Relaxed structures: Pm-3m TmAu(111) on I4/mmm In(101)

4 cells of TmAu(111) on 9 of In(101), with [1-10] along [010]; the film is strained by +0.6% and −0.1% in the plane and −0.1% along its normal. The learned potential PET-MAD placed the film on the substrate, for up to three pairs of terminations. DFT then relaxed up to 6 Å on each side of the interface, with the rest of the substrate held and the rest of the film rigid, and the same atoms of each slab alone.

The interface (24 Au, 45 In and 24 Tm atoms), relaxed in r2SCAN+rVV10:
93
Lattice="9.921 0 0 4.9605 8.6457 0 0 0 38.4" pbc="T T F"
In 1.653 1.05 7.109
In 4.96 1.05 7.109
In 8.268 1.05 7.109
In 3.307 3.932 7.109
In 6.614 3.932 7.109
In 9.921 3.932 7.109
In 4.961 6.814 7.109
In 8.268 6.814 7.109
In 11.575 6.814 7.109
In 3.307 0.064 9.816
In 6.614 0.064 9.816
In 9.921 0.064 9.816
In 4.961 2.946 9.816
In 8.268 2.946 9.816
In 11.575 2.946 9.816
In 6.614 5.828 9.816
In 9.921 5.828 9.816
In 13.228 5.828 9.816
In 3.307 1.969 12.447
In 6.614 1.969 12.447
In 9.921 1.969 12.447
In 4.96 4.851 12.447
In 8.268 4.851 12.447
In 11.574 4.851 12.447
In 6.614 7.733 12.447
In 9.921 7.733 12.447
In 13.228 7.733 12.447
In 3.339 3.9 14.927
In 8.175 6.702 14.93
In 5.011 1.06 15.029
In 11.65 6.772 15.032
In 7.519 3.378 15.157
In 4.982 7.77 15.159
In 10.609 2.341 15.273
In 7.581 0.584 16.732
In 5.45 5.122 16.692
In 2.5 0.25 16.821
In 9.71 4.986 16.823
In 2.532 3.434 17.847
In 5.126 1.817 18.216
In 12.37 6.496 18.232
In 9.792 1.875 18.326
In 7.439 4.019 18.758
In 5.519 7.394 18.768
In 9.317 7.367 18.814
Tm 4.589 4.62 19.942
Tm 7.443 0.52 19.956
Tm 2.476 0.979 19.968
Tm 10.31 4.6 19.971
Au 7.441 6.253 20.829
Au 5.021 1.9 21.236
Au 12.38 6.36 21.233
Au 9.864 1.92 21.294
Tm 7.427 3.48 22.02
Tm 5.033 7.663 22.015
Tm 9.825 7.668 22.053
Tm 2.495 3.406 22.294
Au 7.452 0.511 22.866
Au 2.442 0.512 22.982
Au 9.896 4.817 22.981
Au 4.978 4.853 23.021
Tm 4.987 1.899 24.11
Tm 9.85 1.915 24.133
Tm 7.426 6.27 24.077
Tm 12.366 6.327 24.108
Au 7.395 3.409 25.049
Au 4.945 7.68 25.044
Au 9.881 7.697 25.111
Au 2.479 3.386 25.159
Tm 2.446 0.494 26.003
Tm 7.407 0.494 26.003
Tm 4.927 4.817 26.003
Tm 9.887 4.817 26.003
Au 4.928 1.932 27.313
Au 9.888 1.932 27.313
Au 7.408 6.255 27.313
Au 12.369 6.255 27.313
Tm 2.445 3.377 28.107
Tm 7.406 3.377 28.107
Tm 4.925 7.7 28.107
Tm 9.886 7.7 28.107
Au 2.441 0.498 29.04
Au 7.401 0.498 29.04
Au 4.921 4.821 29.04
Au 9.882 4.821 29.04
Tm 4.927 1.94 30.329
Tm 9.887 1.94 30.329
Tm 7.407 6.263 30.329
Tm 12.367 6.263 30.329
Au 2.446 3.39 30.952
Au 7.406 3.39 30.952
Au 4.926 7.713 30.952
Au 9.887 7.713 30.952

The strained slab of Pm-3m TmAu(111) alone (24 Au and 24 Tm atoms), relaxed in r2SCAN+rVV10:
48
Lattice="9.921 0 0 4.9605 8.6457 0 0 0 25.6" pbc="T T F"
Tm 2.486 0.52 7.561
Tm 7.447 0.52 7.562
Tm 4.967 4.842 7.561
Tm 9.927 4.842 7.562
Au 4.961 1.956 8.419
Au 9.922 1.956 8.419
Au 7.441 6.28 8.419
Au 12.402 6.279 8.418
Tm 2.484 3.399 9.487
Tm 7.445 3.399 9.486
Tm 4.964 7.721 9.487
Tm 9.925 7.721 9.486
Au 2.481 0.517 10.427
Au 7.441 0.517 10.43
Au 4.963 4.84 10.427
Au 9.921 4.84 10.43
Tm 4.947 1.949 11.494
Tm 9.908 1.948 11.494
Tm 7.427 6.272 11.495
Tm 12.388 6.271 11.494
Au 2.453 3.385 12.488
Au 7.414 3.384 12.485
Au 4.934 7.707 12.488
Au 9.895 7.707 12.484
Tm 2.449 0.497 13.425
Tm 7.409 0.497 13.425
Tm 4.929 4.82 13.425
Tm 9.889 4.82 13.425
Au 4.93 1.935 14.735
Au 9.89 1.935 14.735
Au 7.41 6.258 14.735
Au 12.371 6.258 14.735
Tm 2.447 3.38 15.529
Tm 7.408 3.38 15.529
Tm 4.928 7.703 15.529
Tm 9.888 7.703 15.529
Au 2.443 0.501 16.461
Au 7.404 0.501 16.461
Au 4.923 4.824 16.461
Au 9.884 4.824 16.461
Tm 4.929 1.942 17.751
Tm 9.889 1.942 17.751
Tm 7.409 6.265 17.751
Tm 12.37 6.265 17.751
Au 2.448 3.393 18.374
Au 7.409 3.393 18.374
Au 4.928 7.716 18.374
Au 9.889 7.716 18.374

The interface (24 Au, 45 In and 24 Tm atoms), relaxed in r2SCAN+rVV10:
93
Lattice="9.921 0 0 4.9605 8.6457 0 0 0 38.4" pbc="T T F"
In 1.653 1.05 7.173
In 4.96 1.05 7.173
In 8.268 1.05 7.173
In 3.307 3.932 7.173
In 6.614 3.932 7.173
In 9.921 3.932 7.173
In 4.961 6.814 7.173
In 8.268 6.814 7.173
In 11.575 6.814 7.173
In 3.307 0.064 9.881
In 6.614 0.064 9.881
In 9.921 0.064 9.881
In 4.961 2.946 9.881
In 8.268 2.946 9.881
In 11.575 2.946 9.881
In 6.614 5.828 9.881
In 9.921 5.828 9.881
In 13.228 5.828 9.881
In 3.307 1.969 12.512
In 6.614 1.969 12.512
In 9.921 1.969 12.512
In 4.96 4.851 12.512
In 8.268 4.851 12.512
In 11.574 4.851 12.512
In 6.614 7.733 12.512
In 9.921 7.733 12.512
In 13.228 7.733 12.512
In 1.696 1.014 14.858
In 8.03 0.805 15.121
In 3.324 4.192 15.107
In 8.318 6.646 15.094
In 11.496 6.741 15.107
In 9.252 3.582 15.256
In 5.281 6.538 15.252
In 5.183 1.843 15.392
In 6.621 4.156 16.905
In 0.059 0.099 17.339
In 3.365 0.177 17.26
In 11.517 2.909 17.263
In 9.748 5.71 17.699
In 13.018 5.782 17.817
In 11.482 8.493 17.815
In 4.185 2.581 19.01
In 6.641 6.75 19.044
In 9.002 2.522 19.077
Au 6.602 3.934 19.74
Au 11.546 4.065 19.924
Au 9.214 8.16 19.914
Au 13.855 8.162 19.908
Tm 1.646 1.038 20.513
Tm 6.581 1.135 20.747
Tm 4.189 5.343 20.76
Tm 9.04 5.344 20.762
Au 11.561 6.819 21.544
Au 4.021 2.435 22.009
Au 9.139 2.436 22.041
Au 6.579 6.876 22.034
Tm 6.601 3.928 22.806
Tm 11.566 3.987 22.792
Tm 9.125 8.231 22.79
Tm 13.999 8.236 22.79
Au 1.662 1.066 23.506
Au 6.61 1.096 23.812
Au 9.027 5.345 23.818
Au 4.169 5.359 23.813
Tm 11.563 6.816 24.796
Tm 4.096 2.477 24.866
Tm 9.113 2.477 24.894
Tm 6.601 6.85 24.888
Au 6.596 3.932 25.709
Au 11.557 3.932 25.709
Au 9.077 8.255 25.709
Au 14.037 8.255 25.709
Tm 1.636 1.05 26.817
Tm 6.597 1.05 26.817
Tm 4.117 5.373 26.817
Tm 9.077 5.373 26.817
Au 4.112 2.488 28.008
Au 9.072 2.488 28.008
Au 6.592 6.811 28.008
Au 11.552 6.811 28.008
Tm 6.591 3.933 28.91
Tm 11.552 3.933 28.91
Tm 9.072 8.255 28.91
Tm 14.032 8.255 28.91
Au 1.628 1.055 29.923
Au 6.589 1.055 29.923
Au 4.109 5.378 29.923
Au 9.069 5.378 29.923
Tm 4.108 2.494 30.955
Tm 9.068 2.494 30.955
Tm 6.588 6.817 30.955
Tm 11.548 6.817 30.955

The strained slab of Pm-3m TmAu(111) alone (24 Au and 24 Tm atoms), relaxed in r2SCAN+rVV10:
48
Lattice="9.921 0 0 4.9605 8.6457 0 0 0 25.6" pbc="T T F"
Au 6.606 3.949 7.523
Au 11.566 3.949 7.523
Au 9.086 8.272 7.523
Au 14.047 8.272 7.523
Tm 1.653 1.079 8.108
Tm 6.613 1.079 8.108
Tm 4.133 5.401 8.108
Tm 9.093 5.401 8.108
Au 4.137 2.518 9.274
Au 9.097 2.518 9.275
Au 6.617 6.841 9.274
Au 11.578 6.841 9.274
Tm 6.619 3.965 10.237
Tm 11.58 3.965 10.237
Tm 9.1 8.288 10.237
Tm 14.06 8.288 10.237
Au 1.66 1.089 11.094
Au 6.62 1.089 11.096
Au 4.14 5.412 11.097
Au 9.101 5.412 11.096
Tm 4.136 2.521 12.283
Tm 9.097 2.521 12.283
Tm 6.617 6.845 12.283
Tm 11.577 6.844 12.283
Au 6.602 3.955 13.138
Au 11.563 3.955 13.138
Au 9.083 8.278 13.138
Au 14.043 8.278 13.138
Tm 1.642 1.073 14.245
Tm 6.603 1.073 14.245
Tm 4.123 5.396 14.245
Tm 9.083 5.396 14.245
Au 4.118 2.511 15.436
Au 9.078 2.511 15.436
Au 6.598 6.834 15.436
Au 11.558 6.834 15.436
Tm 6.598 3.956 16.339
Tm 11.558 3.956 16.339
Tm 9.078 8.279 16.339
Tm 14.038 8.279 16.339
Au 1.634 1.079 17.352
Au 6.595 1.079 17.352
Au 4.115 5.402 17.352
Au 9.075 5.402 17.352
Tm 4.114 2.518 18.383
Tm 9.074 2.518 18.383
Tm 6.594 6.841 18.383
Tm 11.554 6.841 18.383
